Relaxed surfaces of NaCu5Ga4Cd2 (P4/mbm)

Miller indices refer to the conventional cell with roughly a = 8.4 Å, c = 5.2 Å. A slab's termination, or an adsorbate's site, needn't be the most stable one. Unless it was free, the lattice is the bulk crystal's, which may come from another functional.

A (001) slab (8 Cd, 20 Cu, 16 Ga and 4 Na atoms), relaxed in RPBE:
48
Lattice="8.8263 0 0 0 8.8263 0 0 0 25.3057" pbc="T T F"
Na 4.413 4.413 7.577
Cd 1.044 3.357 7.769
Cd 7.783 5.469 7.769
Ga 2.897 1.467 8.514
Ga 5.929 7.36 8.514
Ga 7.111 2.649 8.611
Ga 1.715 6.177 8.611
Cu 4.413 0 9.922
Cu 6.984 0.477 10.005
Cu 4.908 2.558 10.021
Cu 3.918 6.268 10.021
Cu 1.842 8.349 10.005
Cu 0.439 1.748 10.054
Cu 2.65 3.976 10.121
Cu 6.176 4.85 10.121
Cu 8.387 7.078 10.054
Cu 0 4.413 10.285
Ga 2.754 1.657 11.226
Ga 6.072 7.169 11.226
Ga 7.233 2.797 11.34
Ga 1.594 6.03 11.34
Cd 5.474 1.051 12.55
Cd 3.353 7.775 12.55
Na 0 0 12.635
Na 4.413 4.413 12.67
Cd 1.06 3.362 12.756
Cd 7.766 5.464 12.756
Ga 2.819 1.616 13.965
Ga 6.007 7.21 13.965
Ga 7.167 2.756 14.08
Ga 1.659 6.07 14.08
Cu 4.413 0 15.021
Cu 7.063 0.437 15.185
Cu 1.763 8.389 15.185
Cu 0.495 1.855 15.284
Cu 4.852 2.665 15.252
Cu 2.571 3.936 15.301
Cu 6.255 4.89 15.301
Cu 3.974 6.161 15.252
Cu 8.331 6.972 15.284
Cu 0 4.413 15.384
Ga 2.698 1.764 16.695
Ga 6.128 7.062 16.695
Ga 7.311 2.946 16.791
Ga 1.516 5.88 16.791
Cd 5.457 1.056 17.537
Cd 3.369 7.77 17.537
Na 0 0 17.729

A (001) slab with H added as an adsorbate (8 Cd, 20 Cu, 16 Ga, 1 H and 4 Na atoms), relaxed in RPBE with the first 27 atoms held:
49
Lattice="8.8263 0 0 0 8.8263 0 0 0 25.3057" pbc="T T F"
Na 4.413 4.413 6.327
Cd 1.044 3.357 6.519
Cd 7.783 5.469 6.519
Ga 2.897 1.467 7.264
Ga 5.929 7.36 7.264
Ga 7.111 2.649 7.361
Ga 1.715 6.177 7.361
Cu 4.413 0 8.672
Cu 6.984 0.477 8.755
Cu 0.439 1.748 8.804
Cu 4.908 2.558 8.771
Cu 3.918 6.268 8.771
Cu 8.387 7.078 8.804
Cu 1.842 8.349 8.755
Cu 2.65 3.976 8.871
Cu 6.176 4.85 8.871
Cu 0 4.413 9.035
Ga 2.754 1.657 9.976
Ga 6.072 7.169 9.976
Ga 7.233 2.797 10.09
Ga 1.594 6.03 10.09
Cd 5.474 1.051 11.3
Cd 3.353 7.775 11.3
Na 0 0 11.385
Na 4.413 4.413 11.42
Cd 1.06 3.362 11.506
Cd 7.766 5.464 11.506
Ga 2.791 1.581 12.72
Ga 6.035 7.245 12.72
Ga 7.203 2.752 12.832
Ga 1.623 6.074 12.832
Cu 4.413 0 13.793
Cu 7.031 0.482 13.99
Cu 0.52 1.843 14.049
Cu 4.849 2.607 14.012
Cu 3.978 6.22 14.012
Cu 8.306 6.984 14.049
Cu 1.795 8.345 13.99
Cu 2.577 3.958 14.077
H 4.413 4.413 14.055
Cu 6.25 4.868 14.077
Cu 0 4.413 14.2
Ga 2.68 1.714 15.443
Ga 6.146 7.112 15.443
Ga 7.323 2.846 15.52
Ga 1.503 5.98 15.52
Cd 5.402 1.085 16.4
Cd 3.424 7.741 16.4
Na 0 0 16.514

A (001) slab with H added as an adsorbate (8 Cd, 20 Cu, 16 Ga, 1 H and 4 Na atoms), relaxed in RPBE with the first 27 atoms held:
49
Lattice="8.8263 0 0 0 8.8263 0 0 0 25.3057" pbc="T T F"
Na 4.413 4.413 6.327
Cd 1.044 3.357 6.519
Cd 7.783 5.469 6.519
Ga 2.897 1.467 7.264
Ga 5.929 7.36 7.264
Ga 7.111 2.649 7.361
Ga 1.715 6.177 7.361
Cu 4.413 0 8.672
Cu 6.984 0.477 8.755
Cu 0.439 1.748 8.804
Cu 4.908 2.558 8.771
Cu 3.918 6.268 8.771
Cu 8.387 7.078 8.804
Cu 1.842 8.349 8.755
Cu 2.65 3.976 8.871
Cu 6.176 4.85 8.871
Cu 0 4.413 9.035
Ga 2.754 1.657 9.976
Ga 6.072 7.169 9.976
Ga 7.233 2.797 10.09
Ga 1.594 6.03 10.09
Cd 5.474 1.051 11.3
Cd 3.353 7.775 11.3
Na 0 0 11.385
Na 4.413 4.413 11.42
Cd 1.06 3.362 11.506
Cd 7.766 5.464 11.506
Ga 2.806 1.579 12.688
Ga 6.005 7.231 12.726
Ga 7.166 2.759 12.848
Ga 1.671 6.013 12.836
Cu 4.424 0.04 13.811
Cu 1.804 8.343 13.923
Cu 7.055 0.454 13.962
Cu 0.511 1.853 14.024
Cu 6.279 4.902 14.026
Cu 3.955 6.263 13.989
Cu 8.344 6.977 14.032
Cu 4.876 2.642 14.052
Cu 2.571 3.935 14.109
Cu 0.02 4.409 14.179
H 3.718 3.293 15.148
Ga 6.176 7.03 15.444
Ga 2.639 1.573 15.486
Ga 7.306 2.915 15.544
Ga 1.525 5.988 15.529
Cd 5.505 0.975 16.362
Cd 3.491 7.668 16.442
Na 8.822 8.806 16.499
